Relaxed surfaces of Nd4Si2O7S3 (I41/amd)

Miller indices refer to the conventional cell with roughly a = 12.0 Å, c = 14.2 Å. A slab's termination, or an adsorbate's site, needn't be the most stable one. Unless it was free, the lattice is the bulk crystal's, which may come from another functional.

A (001) slab (32 Nd, 56 O, 24 S and 16 Si atoms), relaxed in r2SCAN:
128
Lattice="11.976 0 0 0 11.976 0 0 0 29.6924" pbc="T T F"
S 2.561 4.786 7.976
S 9.415 4.786 7.976
O 1.57 7.693 8.387
O 10.406 7.693 8.387
O 1.882 10.552 8.456
O 10.094 10.552 8.456
O 5.988 0.239 8.797
Nd 0 5.878 8.798
O 5.988 5.817 8.934
S 5.988 9.01 9.009
O 5.988 3.035 9.124
Si 1.536 9.096 9.138
Si 10.44 9.096 9.138
S 0 2.639 9.31
Nd 0 11.858 9.262
Nd 3.845 6.81 9.435
Nd 8.131 6.81 9.435
Nd 4.041 10.99 9.583
Nd 7.935 10.99 9.583
O 0 9.364 9.748
Si 5.988 1.534 9.785
Si 5.988 4.506 9.876
Nd 2.729 3.137 10.087
Nd 9.247 3.137 10.087
O 2.753 8.967 10.249
O 9.223 8.967 10.249
O 4.518 1.351 10.528
O 7.458 1.351 10.528
O 4.57 4.629 10.696
O 7.406 4.629 10.696
S 1.754 5.897 11.295
S 10.222 5.897 11.295
S 1.81 11.898 11.391
S 10.166 11.898 11.391
O 4.572 7.318 11.825
O 7.404 7.318 11.825
O 4.603 10.633 11.87
O 7.373 10.633 11.87
O 2.715 2.981 12.456
O 9.261 2.981 12.456
Si 5.988 7.48 12.594
Nd 2.83 8.947 12.593
Nd 9.146 8.947 12.593
Si 5.988 10.445 12.697
O 0 3.087 12.814
S 5.988 2.942 13.025
Nd 3.933 0.939 13.055
Nd 8.043 0.939 13.055
Nd 3.942 5.044 13.051
Nd 8.034 5.044 13.051
S 0 8.902 13.056
O 5.988 8.947 13.339
Si 1.476 2.997 13.529
Si 10.5 2.997 13.529
Nd 0 6.077 13.52
Nd 0 11.749 13.626
O 5.988 6.251 13.682
O 5.988 11.672 13.768
O 1.621 1.566 14.271
O 10.355 1.566 14.271
O 1.703 4.414 14.293
O 10.273 4.414 14.293
S 2.942 10.766 14.824
S 9.034 10.766 14.824
S 3.046 7.198 14.869
S 8.93 7.198 14.869
O 4.285 1.574 15.4
O 7.691 1.574 15.4
O 4.367 4.422 15.421
O 7.609 4.422 15.421
O 0 6.292 15.925
O 0 11.713 16.01
Nd 5.988 6.215 16.067
Si 4.512 2.991 16.163
Si 7.464 2.991 16.163
Nd 5.988 11.887 16.173
O 0 9.017 16.354
Nd 2.046 0.944 16.641
Nd 9.93 0.944 16.641
Nd 2.055 5.049 16.638
Nd 9.921 5.049 16.638
S 5.988 9.062 16.636
S 0 3.046 16.668
O 5.988 2.902 16.878
Si 0 7.519 16.995
Nd 3.158 9.017 17.099
Nd 8.818 9.017 17.099
Si 0 10.484 17.098
O 3.273 3.007 17.237
O 8.703 3.007 17.237
O 1.385 7.331 17.822
O 10.591 7.331 17.822
O 1.416 10.646 17.868
O 10.56 10.646 17.868
S 4.178 6.066 18.301
S 7.798 6.066 18.301
S 4.234 0.091 18.397
S 7.742 0.091 18.397
O 1.418 1.359 18.996
O 10.558 1.359 18.996
O 1.47 4.637 19.165
O 10.506 4.637 19.165
O 3.235 8.997 19.444
O 8.741 8.997 19.444
Nd 3.259 2.851 19.606
Nd 8.717 2.851 19.606
Si 0 1.482 19.817
Si 0 4.454 19.908
O 5.988 8.6 19.944
Nd 1.947 6.974 20.11
Nd 10.029 6.974 20.11
Nd 2.143 11.154 20.257
Nd 9.833 11.154 20.257
S 5.988 3.349 20.382
Nd 5.988 6.106 20.431
O 0 2.953 20.568
Si 4.452 8.868 20.554
Si 7.524 8.868 20.554
S 0 8.954 20.684
O 0 0.171 20.759
Nd 5.988 0.11 20.894
O 0 5.749 20.896
O 4.106 7.412 21.237
O 7.87 7.412 21.237
O 4.418 10.271 21.305
O 7.558 10.271 21.305
S 3.427 1.202 21.716
S 8.549 1.202 21.716

A (101) slab (32 Nd, 56 O, 24 S and 16 Si atoms), relaxed in r2SCAN:
128
Lattice="11.0421 0 0 4.5476 10.0621 0 0 0 33.8149" pbc="T T F"
S 9.736 0.778 7.93
O 7.279 6.487 8.384
O 5.822 8.993 8.412
S 11.446 4.09 8.82
Si 6.928 7.964 8.937
O 8.406 8.737 8.937
S 11.876 7.955 9.048
Nd 1.296 1.38 9.071
S 3.944 2.73 9.112
Nd 7.35 0.812 9.151
O 3.917 6.133 9.229
Nd 9.713 6.167 9.362
Nd 5.782 4.951 9.547
Nd 14.716 8.396 9.514
Si 8.813 9.268 10.438
Nd 2.383 5.063 10.525
O 5.618 0.093 10.597
O 6.9 2.736 10.638
O 8.177 4.941 10.648
O 11.159 0.39 10.801
O 8.622 0.035 10.948
O 3.098 0.167 10.994
S 6.183 7.517 10.964
O 9.499 2.546 11.097
O 9.233 7.867 11.166
Si 8.168 3.47 11.366
Si 9.807 0.992 11.506
O 4.741 4.553 11.643
O 13.845 7.4 11.61
Nd 4.712 1.98 11.846
Nd 11.521 8.538 11.971
S 11.02 5.669 12.192
S 1.949 2.734 12.45
Nd 8.267 6.376 12.809
Nd 6.035 9.951 12.779
O 8.249 3.848 12.954
O 10.211 1.007 13.079
Si 4.802 4.894 13.23
Si 14.218 7.37 13.184
S 6.977 0.96 13.482
O 3.527 5.834 13.614
O 3.794 0.539 13.718
O 4.378 8.323 13.723
Nd 10.621 3.364 13.841
O 6.137 5.622 13.802
O 9.91 8.209 13.837
O 4.78 3.419 13.932
O 12.876 7.951 13.926
O 7.366 8.276 14.104
Si 8.721 9.167 14.388
Nd 6.977 3.362 15.045
Nd 13.756 9.994 15.051
Nd 3.272 2.291 15.406
O 9.221 2.355 15.513
S 8.863 5.587 15.51
Nd 11.313 7.093 15.524
S 1.007 0.494 15.596
Nd 5.722 7.337 15.579
S 12.489 4.494 15.749
O 9.029 9.458 15.969
O 5.576 1.757 16.313
O 11.661 9.438 16.313
Si 5.741 0.176 16.661
S 5.268 4.85 16.935
S 14.216 7.726 16.88
Si 9.195 2.337 17.154
O 9.36 0.756 17.502
O 7.822 3.137 17.502
O 10.454 3.117 17.845
S 6.994 8.081 18.066
S 2.887 2.019 18.219
Nd 2.72 5.239 18.236
O 5.715 0.158 18.302
Nd 8.171 5.482 18.291
S 10.621 6.988 18.304
Nd 0.622 0.223 18.409
Nd 5.728 2.581 18.764
Nd 12.507 9.213 18.77
Si 10.763 3.408 19.427
O 12.117 4.299 19.71
O 6.608 4.624 19.889
O 14.704 9.157 19.883
O 9.573 4.367 19.978
O 13.347 6.954 20.013
Nd 8.862 9.212 19.974
O 11.142 1.974 20.097
O 4.063 4.253 20.091
O 4.914 6.741 20.201
S 7.959 1.554 20.333
Si 5.265 5.206 20.631
Si 3.64 7.681 20.585
O 4.725 1.506 20.736
O 11.234 8.728 20.861
Nd 2.406 2.624 21.035
Nd 11.216 6.199 21.006
S 6.493 9.841 21.365
S 8.463 6.906 21.623
Nd 7.963 4.037 21.844
Nd 10.224 0.533 21.969
O 5.638 5.175 22.205
O 3.701 8.023 22.172
Si 5.129 1.521 22.309
Si 11.315 9.106 22.449
O 10.251 4.708 22.649
O 9.984 10.029 22.718
O 11.838 2.346 22.821
O 6.314 2.478 22.867
S 13.301 5.059 22.851
O 3.777 2.123 23.014
O 9.318 2.42 23.218
O 11.307 7.634 23.167
O 12.583 9.839 23.177
Nd 6.058 7.512 23.29
Si 10.671 3.308 23.377
Nd 4.768 4.179 24.301
Nd 13.702 7.624 24.268
Nd 9.771 6.408 24.453
O 4.524 6.442 24.585
Nd 2.598 1.134 24.744
Nd 7.586 1.702 24.664
S 4.497 9.846 24.703
S 7.608 4.62 24.767
O 11.077 3.838 24.878
Si 12.555 4.612 24.878
S 8.038 8.486 24.995
O 2.62 3.583 25.403
O 12.204 6.088 25.431
S 5.2 1.735 25.885

A (211) slab (48 Nd, 84 O, 36 S and 24 Si atoms), relaxed in r2SCAN with the first 128 atoms held:
192
Lattice="11.0421 0 0 2.6006 18.3717 0 0 0 33.8526" pbc="T T F"
Nd 11.809 12.411 12.149
O 10.969 16.806 12.34
S 6.008 2.468 12.543
O 9.221 2.926 12.514
Nd 11.799 6.756 12.58
O 7.125 11.46 12.643
S 11.049 0.379 12.662
Si 8.836 4.497 12.674
S 12.35 9.565 12.662
Nd 6.278 6.855 12.77
Nd 13.263 15.919 12.833
O 2.794 2.181 12.901
O 9.735 11.278 12.948
S 3.581 12.766 12.931
O 7.362 15.977 12.905
Si 7.394 17.612 13.033
O 10.2 5.144 13.317
Nd 8.235 0.814 13.402
S 8.761 8.13 13.407
O 2.16 4.924 13.564
Si 8.367 11.807 13.648
Nd 0.487 3.081 13.723
O 7.681 4.996 13.703
O 4.679 5.325 13.666
Nd 5.901 14.262 13.694
S 5.034 9.242 13.795
O 11.802 14.287 13.782
Nd 9.582 15.404 13.867
O 8.762 17.881 13.869
O 6.152 18.234 13.896
O 8.195 13.348 14.136
Si 3.18 1.408 14.278
Si 3.315 5.479 14.564
O 11.943 11.911 14.706
O 2.944 7.025 14.947
O 11.375 7.378 14.973
Nd 10.555 9.855 14.975
S 4.061 16.017 15.048
O 9.856 1.891 15.14
Nd 6.008 3.807 15.12
Nd 3.194 10.998 15.149
O 8.335 10.973 15.06
O 1.816 1.563 15.177
Si 11.77 13.452 15.194
O 4.335 1.963 15.278
Nd 9.302 6.074 15.441
S 11.376 17.129 15.436
O 7.337 1.744 15.526
Si 1.701 7.647 15.809
O 3.7 4.706 15.941
O 1.734 9.283 15.938
S 5.514 12.493 15.912
O 10.402 13.981 15.895
Nd 6.874 9.34 16.009
Nd 0.217 0.033 16.073
Si 8.701 2.39 16.169
S 6.487 6.509 16.181
O 1.97 13.8 16.199
S 7.788 15.695 16.181
Nd 5.738 0.131 16.262
O 8.315 3.961 16.328
S 11.529 4.42 16.3
O 9.168 8.453 16.502
Nd 8.328 12.848 16.693
Nd 2.714 2.766 17.159
O 1.874 7.16 17.35
O 2.727 11.652 17.524
S 10.555 11.194 17.553
Nd 5.304 15.482 17.59
O 9.072 1.814 17.653
S 4.555 9.105 17.672
Si 2.341 13.223 17.684
S 5.855 18.291 17.672
Nd 4.168 6.273 17.843
Nd 10.825 15.581 17.78
S 5.528 3.121 17.941
O 9.308 6.331 17.915
O 7.342 10.907 17.911
O 0.64 1.633 17.958
Si 9.341 7.967 18.044
O 3.706 13.87 18.327
Nd 1.74 9.54 18.412
S 13.309 16.856 18.417
O 6.707 13.651 18.574
Si 10.314 2.162 18.658
Nd 7.848 4.616 18.704
Nd 5.034 11.807 18.733
O 12.228 13.723 18.713
O 9.227 14.051 18.676
O 2.707 4.641 18.792
S 9.582 17.969 18.805
Nd 11.529 5.758 18.877
O 10.709 8.235 18.879
O 8.099 8.589 18.906
O 10.142 3.703 19.146
Si 7.727 10.135 19.288
Si 7.862 14.205 19.574
O 2.847 2.266 19.717
Nd 1.46 0.21 19.985
O 7.491 15.751 19.957
O 4.881 16.105 19.983
O 10.282 1.327 20.07
S 6.008 6.371 20.058
O 3.361 10.617 20.15
Nd 10.555 12.533 20.13
Nd 5.141 1.352 20.159
Si 2.675 3.806 20.205
O 6.363 10.289 20.187
O 8.882 10.689 20.288
S 2.281 7.484 20.446
O 11.884 10.47 20.536
Nd 2.807 14.8 20.451
Si 6.249 16.373 20.819
S 7.461 2.847 20.922
O 1.307 4.336 20.905
O 6.281 18.009 20.948
O 8.248 13.432 20.951
Nd 11.422 18.067 21.019
Nd 4.764 8.759 21.083
O 3.917 4.154 21.209
S 9.734 6.049 21.191
Si 2.206 11.117 21.179
S 11.035 15.235 21.191
Nd 10.285 8.858 21.272
O 1.821 12.687 21.338
S 5.034 13.146 21.31
O 2.674 17.18 21.512
Nd 10.275 3.202 21.704
Nd 3.921 16.4 8.361
S 6.349 17.834 8.479
O 2.185 14.694 8.702
S 0.258 0.619 8.825
O 5.292 14.723 8.807
O 7.217 2.932 9.748
Si 12.011 14.866 9.785
Nd 5.716 0.979 9.937
O 11.734 16.485 9.861
S 10.22 13.767 10.021
Nd 3.746 13.416 10.082
Nd 9.645 2.203 10.237
O 3.934 2.344 10.214
Nd 7.028 15.73 10.163
O 9.118 16.947 10.25
O 2.357 11.601 10.432
O 5.343 11.207 10.496
O 8.124 0.491 10.833
Nd 2.31 0.871 10.799
Si 10.604 17.222 10.788
S 0.818 3.822 10.877
Si 6.828 3.943 10.929
O 5.735 5.104 10.981
S 3.168 7.032 11.061
O 8.248 4.829 11.191
Nd 3.471 9.821 11.193
O 12.815 14.405 11.156
S 4.443 16.216 11.213
O 6.301 13.584 11.364
O 7.113 18.16 11.542
Nd 3.592 4.164 11.559
Si 6.141 12.023 11.55
Si 4.901 3.591 22.302
Nd 7.45 11.449 22.294
O 6.53 15.825 22.311
O 4.741 2.03 22.488
S 9.2 17.77 22.64
O 9.269 1.209 22.696
Nd 7.571 5.793 22.66
O 2.794 10.784 22.661
S 7.874 8.581 22.792
O 5.307 10.51 22.872
Si 4.214 11.67 22.923
S 10.224 11.791 22.976
O 2.918 15.122 23.02
Nd 8.732 14.742 23.054
Si 3.039 16.763 23.065
O 8.685 4.013 23.42
O 5.699 4.407 23.357
O 7.108 13.269 23.639
Nd 12.439 13.411 23.616
O 4.525 17.039 23.602
Nd 6.615 18.256 23.69
S 0.822 1.846 23.832
Nd 7.296 2.198 23.771
Nd 5.326 14.635 23.915
O 12.951 17.501 23.992
Si 10.073 0.748 24.068
O 3.825 12.682 24.105
O 5.75 0.89 25.046
S 10.784 14.994 25.028
O 8.857 0.92 25.151
S 7.293 16.151 25.374
Nd 9.722 17.585 25.491

A (110) slab (32 Nd, 56 O, 24 S and 16 Si atoms), relaxed in r2SCAN with the first 70 atoms held:
128
Lattice="11.0421 0 0 -1.9469 10.8691 0 0 0 32.4567" pbc="T T F"
O 8.465 0.219 11.994
S -0.487 2.717 11.994
O 1.604 5.216 11.994
Nd 6.288 6.288 11.994
S 4.061 8.152 11.994
Nd 1.834 10.016 11.994
O 0.847 7.732 12.181
O 7.275 8.572 12.181
S 3.24 1.909 12.851
S 6.829 3.526 12.851
Si 1.233 6.412 13.046
Si 6.889 9.892 13.046
Nd -1.46 8.152 13.324
O -0.131 6.134 13.914
O 8.253 10.169 13.914
Nd 0.757 1.071 14.004
Nd 9.312 4.364 14.004
O 7.909 6.443 14.033
O 0.213 9.861 14.033
Nd 6.278 1.071 14.218
Nd 3.791 4.364 14.218
O 2.388 6.443 14.189
O 5.734 9.861 14.189
O 5.39 6.134 14.308
O 2.732 10.169 14.308
Nd 4.061 8.152 14.898
Si 6.754 6.412 15.176
Si 1.368 9.892 15.176
S 8.761 1.909 15.371
S 1.308 3.526 15.371
O 6.368 7.732 16.042
O 1.753 8.572 16.042
O 2.944 0.219 16.228
S 5.034 2.717 16.228
O 7.125 5.216 16.228
Nd 0.767 6.288 16.228
S -1.46 8.152 16.228
Nd 7.355 10.016 16.228
O 0.333 0.52 16.415
O 9.735 4.914 16.415
S 3.581 6.243 17.086
S 4.54 10.061 17.086
Si 1.701 0.373 17.28
Si 8.367 5.061 17.28
Nd -0.487 2.717 17.558
O 1.734 1.765 18.149
O 8.335 3.669 18.149
Nd 6.874 1.784 18.239
Nd 3.194 3.651 18.239
O 9.168 0.769 18.267
O 0.9 4.665 18.267
O 8.195 6.204 18.424
O -0.073 10.1 18.424
O 0.76 7.2 18.542
Nd 5.901 7.218 18.452
Nd 2.221 9.085 18.452
O 7.362 9.104 18.542
Nd -1.46 8.152 19.132
Si 0.728 5.808 19.411
Si 7.394 10.496 19.411
S 4.555 0.808 19.605
S 5.514 4.626 19.605
O -0.64 5.955 20.276
O 8.762 10.349 20.276
Nd 1.74 0.854 20.462
S -0.487 2.717 20.462
Nd 8.328 4.581 20.462
O 1.97 5.653 20.462
S 4.061 8.152 20.462
O 6.152 10.65 20.462
S 7.852 7.072 7.684
Nd 2.884 4.861 7.95
O 4.762 6.19 7.951
O 3.089 10.14 7.969
O 2.344 0.179 8.14
S 0.226 4.915 8.182
S 9.973 1.079 8.716
Si 6.261 6.138 8.708
Si 1.762 10.495 8.781
Nd 3.969 8.376 9.187
O 6.467 4.68 9.459
O 1.636 9.028 9.662
Nd 7.588 9.201 9.734
Nd 1.382 1.47 9.774
O 2.637 6.236 9.813
Nd 8.848 3.437 9.85
O 2.896 3.699 9.929
Nd 0.258 7.16 9.911
O 6.036 7.28 9.893
O 5.438 10.063 9.867
O 3.883 0.719 10.043
O 7.215 1.851 10.158
Nd 5.102 2.665 10.781
Si 7.232 0.413 10.918
Si 2.848 5.046 10.936
S -1.023 9.889 11.041
S 9.109 6.062 11.208
O 4.221 4.886 11.773
O 5.895 0.516 11.865
O 7.367 2.266 20.542
O 2.714 3.192 20.599
S 0.262 8.955 21.339
Si 7.728 1.016 21.491
S 7.805 7.319 21.462
Nd 4.981 2.774 21.61
Si 2.405 4.491 21.56
O 3.192 1.155 22.329
O 6.339 0.792 22.375
O 6.818 4.172 22.371
O 3.805 4.708 22.351
Nd 2.727 9.687 22.417
O 1.095 4.439 22.523
O 8.89 1.051 22.645
Nd 0.012 6.44 22.583
Nd 8.205 9.852 22.565
Nd 5.329 6.446 22.974
O 0.88 0.364 23.178
O 9.289 4.763 23.162
Nd -0.365 2.756 23.297
Si 2.323 1.108 23.729
Si 7.73 4.422 23.733
S 2.431 7.321 23.714
S 5.905 9.244 24.136
O 1.657 2.425 24.337
O 6.911 5.614 24.429
O 7.933 2.98 24.519
Nd 6.956 0.915 24.562
S 3.984 0.292 24.925

A (321) slab (64 Nd, 112 O, 48 S and 32 Si atoms), relaxed in r2SCAN with the first 128 atoms held:
256
Lattice="11.0421 0 0 0.6537 28.4617 0 0 0 30.5058" pbc="T T F"
O 5.854 3.591 12.091
S 6.829 6.771 12.193
S 1.634 21.001 12.193
O 9.022 25.082 12.322
O 8.465 3.358 12.358
O 10.911 9.577 12.431
S 3.087 17.38 12.423
O 7.909 9.907 12.453
Si 1.368 13.54 12.518
O 2.388 9.954 12.602
Nd 3.781 2.335 12.677
S 3.24 5.227 12.674
Si 6.421 19.931 12.73
Nd 11.316 24.122 12.652
O 5.415 24.166 12.732
O 5.39 9.694 12.807
Nd 4.061 11.796 12.77
Nd 9.312 7.914 13.044
S 0.661 26.94 12.981
Si 5.447 25.754 13.147
S 6.008 0.555 13.232
Nd 3.791 7.977 13.248
O 0.997 14.995 13.167
Nd 3.954 22.339 13.207
O 9.221 1.012 13.285
O 9.428 15.338 13.255
O 9.855 22.348 13.299
O 2.794 0.21 13.534
Nd 7.355 13.971 13.486
O 6.248 21.362 13.482
Si 6.754 10.218 13.554
Nd 7.635 23.433 13.579
Si 8.836 2.53 13.718
O 1.753 12.537 13.737
Nd 8.608 17.776 13.693
O 9.996 19.847 13.79
Nd 8.889 27.238 13.786
Nd 0.757 4.77 14.024
O 6.368 11.736 13.987
S 9.582 12.192 14.04
O 6.388 18.861 13.973
O 6.815 25.871 14.017
Si 10.796 15.455 14.125
Nd 1.247 18.87 14.065
O 4.205 26.214 14.105
Nd 6.278 4.834 14.228
S 4.54 14.269 14.291
Nd 0.487 0.951 14.502
O 10.2 3.053 14.465
O 10.829 17.043 14.54
Si 9.823 21.278 14.542
S 1.308 7.52 14.598
Nd 0.767 10.413 14.595
Nd 4.927 17.087 14.62
O 2.16 2.794 14.67
O 7.681 2.84 14.819
O 4.679 3.17 14.84
S 2.114 23.829 14.849
Si 3.834 27.669 14.754
O 7.125 9.389 14.914
O 7.221 16.127 14.949
S 8.761 5.977 15.079
S 3.567 20.207 15.079
O 9.735 9.157 15.181
O 8.455 21.675 15.325
S 3.581 10.625 15.427
S 9.429 24.856 15.427
O 10.969 14.705 15.556
O 11.065 21.443 15.592
S 5.034 7.004 15.657
O 2.469 27.662 15.665
O 10.509 27.992 15.687
Si 3.315 3.164 15.752
O 4.988 28.039 15.836
Nd 2.221 13.745 15.886
Nd 6.381 20.419 15.911
S 5.841 23.312 15.908
Nd 6.008 1.419 16.004
Si 8.367 9.554 15.964
O 7.362 13.789 15.966
O 7.99 27.779 16.041
S 2.608 16.563 16.215
Nd 0.87 25.999 16.278
O 2.944 4.618 16.401
Nd 5.901 11.962 16.441
Si 7.394 15.377 16.381
O 0.333 4.961 16.489
O 0.76 11.971 16.533
S 8.608 18.64 16.466
O 0.78 19.096 16.519
Nd 6.392 26.062 16.482
Nd 9.302 3.594 16.72
O 8.195 10.985 16.716
Nd 9.582 13.056 16.813
O 5.395 18.295 16.768
Si 9.355 28.302 16.788
Nd 10.555 7.399 16.927
O 3.7 2.16 16.971
O 0.9 9.47 17.024
Nd 10.836 16.861 17.02
Si 11.436 20.615 16.952
O 8.315 1.359 17.221
O 8.335 8.484 17.207
S 0.487 1.815 17.274
Nd 3.194 8.493 17.299
O 8.762 15.494 17.251
O 6.152 15.837 17.339
Nd 3.357 22.855 17.258
Si 1.701 5.079 17.359
S 6.487 3.893 17.525
Nd 8.878 22.918 17.462
Nd 3.087 19.036 17.735
O 1.759 21.138 17.699
Nd 2.714 0.036 17.829
O 1.734 6.666 17.774
Si 0.728 10.901 17.776
S 3.908 25.605 17.832
Nd 6.874 6.71 17.854
O 4.76 20.878 17.904
Si 5.78 17.292 17.988
S 4.061 13.452 18.083
O 10.281 20.925 18.053
O 7.28 21.255 18.074
O 9.726 27.474 18.148
O 9.168 5.75 18.183
S 5.514 9.831 18.313
S 11.362 24.061 18.313
O 1.294 27.242 18.415
Nd 2.051 25.35 8.341
O 11.372 23.628 8.363
O 3.399 23.617 8.513
S 3.808 9.537 8.785
S 4.458 26.745 8.791
O 3.482 13.934 8.932
S 0.468 15.627 8.948
S 10.255 3.581 9.033
O 6.525 6.894 9.212
Si 3.902 1.939 9.32
S 1.002 27.849 9.341
O 2.879 6.382 9.366
Nd 1.648 13.066 9.422
O 6.537 13.944 9.367
S 8.343 22.514 9.366
Si 10.141 23.598 9.446
O 11.444 20.156 9.474
Nd 1.842 22.055 9.481
Nd 8.55 5.971 9.592
O 3.269 19.745 9.637
Si 3.069 7.924 9.895
Nd 1.412 18.214 9.855
O 9.896 25.178 9.855
O 3.596 3.419 9.954
S 9.221 8.618 9.964
O 7.28 11.264 10.02
Nd 5.132 24.36 10.001
O 7.168 4.234 10.069
Nd 1.518 4.615 10.144
Nd 5.101 5.491 10.324
Nd 6.376 8.986 10.319
O 7.253 25.645 10.296
Si 6.926 12.792 10.391
O 0.883 10.915 10.47
Nd 4.698 14.789 10.484
O 7.365 1.649 10.63
Nd 6.609 28.006 10.564
O 3.918 0.956 10.67
O 1.688 8.308 10.724
O 10.918 22.856 10.706
Nd 9.683 1.022 10.808
O 4.235 21.964 10.812
Nd 9.571 15.221 10.886
Si 3.966 20.385 10.885
Si 8.757 25.789 10.859
O 4.284 7.729 11.003
S 2.535 24.682 11.125
O 8.905 27.412 11.137
Nd 9.864 20.657 11.178
Si 7.188 3.143 11.258
Nd 9.529 11.215 11.259
O 8.288 13.269 11.253
Nd 2.958 27.572 11.333
O 11.165 13.335 11.447
Si 1.224 9.692 11.462
O 5.706 12.9 11.532
O 2.706 13.485 11.559
S 10.456 17.869 11.555
S 10.593 5.79 11.711
S 1.004 2.223 11.848
S 6.904 16.308 11.788
O 5.078 19.696 11.787
O 5.188 26.571 11.774
O 7.803 19.779 11.965
O 10.387 11.053 18.541
S 5.49 0.147 18.657
O 1.96 4.261 18.732
O 2.07 11.136 18.719
S 11.286 14.524 18.718
S 7.598 25.042 18.795
O 4.442 17.347 18.947
S 7.735 12.963 18.951
O 1.442 17.932 18.974
Si 5.925 21.14 19.044
O 7.025 17.497 19.059
Nd 4.191 3.26 19.173
Nd 8.661 19.618 19.247
Si 11.002 27.69 19.248
Nd 8.327 10.175 19.328
O 9.902 17.563 19.253
O 9.285 3.42 19.369
S 4.614 6.15 19.381
O 2.864 23.103 19.503
Si 9.433 5.043 19.647
Si 3.182 10.447 19.621
Nd 8.619 15.611 19.62
Nd 7.853 1.349 19.697
O 2.913 8.868 19.694
O 2.577 1.415 19.836
O 7.272 7.976 19.8
O 5.46 22.524 19.782
O 10.171 0.722 19.876
Nd 0.539 2.826 19.942
Nd 2.451 16.043 20.022
O 6.265 19.917 20.036
Si 11.264 18.04 20.115
O 10.937 5.187 20.21
Nd 0.772 21.846 20.187
Nd 2.047 25.341 20.181
Nd 5.63 26.217 20.362
O 11.023 26.598 20.437
Nd 2.017 6.472 20.504
O 10.91 19.569 20.486
S 8.969 22.214 20.541
Si 4.079 22.908 20.611
O 3.552 27.413 20.551
O 8.295 5.654 20.651
Nd 5.736 12.618 20.65
O 3.88 11.087 20.869
Nd 9.64 24.861 20.914
Nd 5.306 8.777 21.024
O 6.746 10.676 21.031
Si 8.049 7.234 21.059
S 9.847 8.319 21.14
O 0.611 16.888 21.138
Nd 5.5 17.766 21.084
O 4.269 24.45 21.14
Si 2.592 0.431 21.186
S 6.146 2.984 21.165
O 0.623 23.938 21.294
S 7.936 27.251 21.473
S 6.68 15.205 21.558
O 3.666 16.898 21.574
S 2.69 4.087 21.715
S 3.34 21.295 21.721
O 3.749 7.215 21.993
O 6.818 7.204 22.143
Nd 5.097 5.482 22.165
